Relaxed point defects in CuAlS2 (I-42d)

Each is one defect in a periodic cell, named by the atoms that it adds and removes. Nearby atoms may have rearranged, and its site needn't be the most stable one. Unless it was free, the lattice is the bulk crystal's, which may come from another functional.

Be in place of one Al atom (Al23BeCu24S48, charge -1), relaxed in r2SCAN+rVV10:
96
Lattice="-7.9144 -7.9144 -5.226 7.9144 -7.9144 -5.226 5.2763 -5.2763 10.452" pbc="T T T"
S 1.352 -14.506 -9.138
Cu -0.033 -13.221 -7.805
S 1.241 -17.042 -6.458
S -3.949 -11.839 -6.52
S 1.314 -11.837 -6.535
Cu 2.601 -18.428 -5.253
Cu -2.596 -13.224 -5.253
Cu 2.594 -13.226 -5.201
Al -5.27 -10.551 -5.214
Al -0.003 -10.559 -5.224
Al 5.274 -10.548 -5.214
Cu -2.646 -7.918 -5.207
Cu 7.916 -7.916 -5.217
S 1.213 -14.584 -3.994
S 3.991 -17.148 -3.921
S -1.284 -11.87 -3.915
S 3.985 -11.885 -3.928
S -4.014 -9.221 -3.896
S 1.287 -9.227 -3.927
S 6.56 -9.236 -3.915
S -1.273 -6.588 -3.926
S 4.018 -6.605 -3.901
Cu 2.605 -15.802 -2.655
Al 0.023 -13.249 -2.67
Al 5.276 -13.185 -2.609
Cu -2.642 -10.553 -2.615
Cu 2.64 -10.554 -2.614
Cu 7.948 -10.514 -2.579
Al -5.336 -7.937 -2.554
Al 0.004 -7.912 -2.614
Al 5.335 -7.892 -2.556
Cu -2.638 -5.28 -2.614
Cu 2.65 -5.28 -2.611
S 3.961 -19.753 -1.306
S -1.321 -14.48 -1.316
S 3.951 -14.482 -1.319
S 1.31 -11.926 -1.333
S 6.595 -11.899 -1.311
S -1.318 -9.196 -1.309
S 3.961 -9.203 -1.31
S -3.961 -6.626 -1.31
S 1.321 -6.629 -1.302
S -1.321 -3.92 -1.307
S 6.67 -6.699 -1.233
Cu 0.005 -15.826 -0.007
Cu 5.272 -15.827 0
Al -2.63 -13.188 -0.02
Al 2.638 -13.187 -0.016
Al 7.914 -13.174 -0.003
Cu 0.007 -10.562 -0.016
Cu 5.317 -10.514 0.033
Al -2.651 -7.911 -0.005
Al 2.656 -7.917 -0.003
Be 7.913 -7.913 -0.001
Cu 0.001 -5.271 0.006
S 6.704 -9.158 1.233
S 3.925 -17.153 1.312
S 1.363 -14.508 1.306
S 6.633 -14.508 1.302
S -1.354 -11.87 1.304
S 3.928 -11.869 1.291
S 9.2 -11.868 1.306
S 1.357 -9.238 1.298
S -1.359 -6.597 1.305
S 3.927 -6.593 1.305
S 1.351 -3.949 1.317
Al 2.642 -15.833 2.617
Al 7.909 -15.827 2.619
Cu 0.004 -13.19 2.611
Cu 5.279 -13.186 2.613
Cu 10.552 -13.189 2.608
Al 2.648 -10.554 2.605
Al -2.64 -10.547 2.611
Al 7.898 -10.492 2.558
Cu 0.004 -7.916 2.609
Cu 5.31 -7.945 2.572
Al 2.644 -5.275 2.609
S 3.955 -14.538 3.924
S 9.234 -14.541 3.921
S 1.327 -11.835 3.92
S 6.612 -11.816 3.899
S -1.313 -9.269 3.923
S 3.964 -9.262 3.907
S 9.242 -9.267 3.915
S 1.318 -6.558 3.919
S 3.945 -3.982 3.926
Cu 7.92 -13.169 5.226
Al -0.001 -10.562 5.236
Al 10.547 -10.552 5.227
Al 5.288 -10.548 5.208
Cu 2.644 -7.913 5.224
S 1.285 -9.228 6.531
S 6.567 -9.235 6.533
S 4.002 -6.591 6.53
Al 5.282 -7.915 7.84
S 6.602 -6.63 9.146

Be in place of one Al atom (Al23BeCu24S48, atomic moments summing to 0.9 μB), relaxed in r2SCAN+rVV10:
96
Lattice="-7.9144 -7.9144 -5.226 7.9144 -7.9144 -5.226 5.2763 -5.2763 10.452" pbc="T T T"
S 1.349 -14.507 -9.139
Cu -0.032 -13.221 -7.805
S 1.242 -17.045 -6.463
S -3.952 -11.84 -6.52
S 1.316 -11.839 -6.535
Cu 2.602 -18.425 -5.261
Cu -2.593 -13.225 -5.264
Cu 2.593 -13.226 -5.2
Al -0.004 -10.553 -5.227
Al -5.273 -10.547 -5.213
Al 5.277 -10.547 -5.221
Cu -2.644 -7.918 -5.208
Cu 7.916 -7.916 -5.218
S 1.215 -14.587 -3.999
S 3.991 -17.152 -3.925
S -1.285 -11.872 -3.922
S 3.984 -11.882 -3.933
S -4.011 -9.221 -3.896
S 1.292 -9.228 -3.927
S 6.563 -9.237 -3.914
S -1.275 -6.588 -3.927
S 4.016 -6.604 -3.904
Cu 2.607 -15.803 -2.663
Al 0.023 -13.247 -2.673
Al 5.274 -13.188 -2.614
Cu -2.639 -10.557 -2.619
Cu 2.644 -10.555 -2.616
Cu 7.946 -10.517 -2.577
Al -5.331 -7.935 -2.559
Al 0.005 -7.911 -2.616
Al 5.329 -7.893 -2.561
Cu -2.638 -5.281 -2.613
Cu 2.651 -5.28 -2.614
S 3.96 -19.758 -1.31
S -1.322 -14.484 -1.323
S 3.951 -14.488 -1.323
S 1.311 -11.926 -1.338
S 6.592 -11.897 -1.309
S -1.317 -9.2 -1.314
S 3.961 -9.206 -1.308
S -3.961 -6.623 -1.308
S 1.321 -6.625 -1.305
S -1.319 -3.922 -1.31
S 6.671 -6.698 -1.238
Cu 0.005 -15.825 -0.012
Cu 5.271 -15.828 -0.001
Al -2.629 -13.19 -0.018
Al 2.634 -13.191 -0.02
Al 7.917 -13.18 -0.006
Cu 0.009 -10.563 -0.02
Cu 5.317 -10.514 0.037
Al -2.645 -7.912 -0.007
Al 2.648 -7.918 -0.005
Be 7.914 -7.915 -0.006
Cu 0.001 -5.27 0.004
S 6.703 -9.159 1.228
S 3.924 -17.154 1.312
S 1.358 -14.51 1.303
S 6.631 -14.51 1.3
S -1.348 -11.873 1.3
S 3.927 -11.872 1.287
S 9.203 -11.867 1.299
S 1.353 -9.24 1.297
S -1.355 -6.596 1.304
S 3.93 -6.591 1.298
S 1.348 -3.95 1.318
Al 2.639 -15.83 2.617
Al 7.916 -15.827 2.616
Cu 0.005 -13.192 2.611
Cu 5.28 -13.186 2.609
Cu 10.552 -13.189 2.602
Al -2.637 -10.555 2.608
Al 2.644 -10.556 2.605
Al 7.897 -10.498 2.557
Cu 0.003 -7.919 2.609
Cu 5.311 -7.944 2.562
Al 2.643 -5.276 2.609
S 3.955 -14.534 3.92
S 9.236 -14.536 3.919
S 1.326 -11.839 3.919
S 6.611 -11.82 3.896
S -1.316 -9.269 3.92
S 3.966 -9.262 3.902
S 9.241 -9.265 3.909
S 1.32 -6.563 3.916
S 3.948 -3.981 3.925
Cu 7.921 -13.169 5.224
Al -0.001 -10.56 5.232
Al 10.547 -10.555 5.222
Al 5.289 -10.549 5.208
Cu 2.647 -7.916 5.22
S 1.29 -9.23 6.528
S 6.572 -9.235 6.53
S 4.002 -6.594 6.527
Al 5.284 -7.916 7.837
S 6.6 -6.628 9.146
